Relaxed crystal structures

ScHfIr2 (Fm-3m), relaxed in r2SCAN:
{"group": "Fm-3m", "cell": {"a": 6.487}, "sites": [["Sc", "4a", 0, 0, 0], ["Hf", "4b", 0.5, 0.5, 0.5], ["Ir", "8c", 0.25, 0.25, 0.25]]}

LaScIr2 (Fm-3m), relaxed in r2SCAN:
{"group": "Fm-3m", "cell": {"a": 6.833}, "sites": [["Sc", "4a", 0, 0, 0], ["La", "4b", 0.5, 0.5, 0.5], ["Ir", "8c", 0.25, 0.25, 0.25]]}

YScIr2 (P4/mmm), relaxed in r2SCAN:
{"group": "P4/mmm", "cell": {"a": 3.262, "c": 6.844}, "sites": [["Sc", "1a", 0, 0, 0], ["Y", "1b", 0, 0, 0.5], ["Ir", "2h", 0.5, 0.5, 0.2296]]}

Lu2ScIr3 (P-3m1), relaxed in r2SCAN:
{"group": "P-3m1", "cell": {"a": 4.658, "c": 5.719}, "sites": [["Sc", "1a", 0, 0, 0], ["Lu", "2d", "1/3", "2/3", 0.3316], ["Ir", "1b", 0, 0, 0.5], ["Ir", "2d", "1/3", "2/3", 0.8391]]}

Lu2ScIr3 (P4/mmm), relaxed in r2SCAN:
{"group": "P4/mmm", "cell": {"a": 3.254, "c": 10.13}, "sites": [["Sc", "1a", 0, 0, 0], ["Lu", "2g", 0, 0, 0.3296], ["Ir", "2h", 0.5, 0.5, 0.1565], ["Ir", "1d", 0.5, 0.5, 0.5]]}
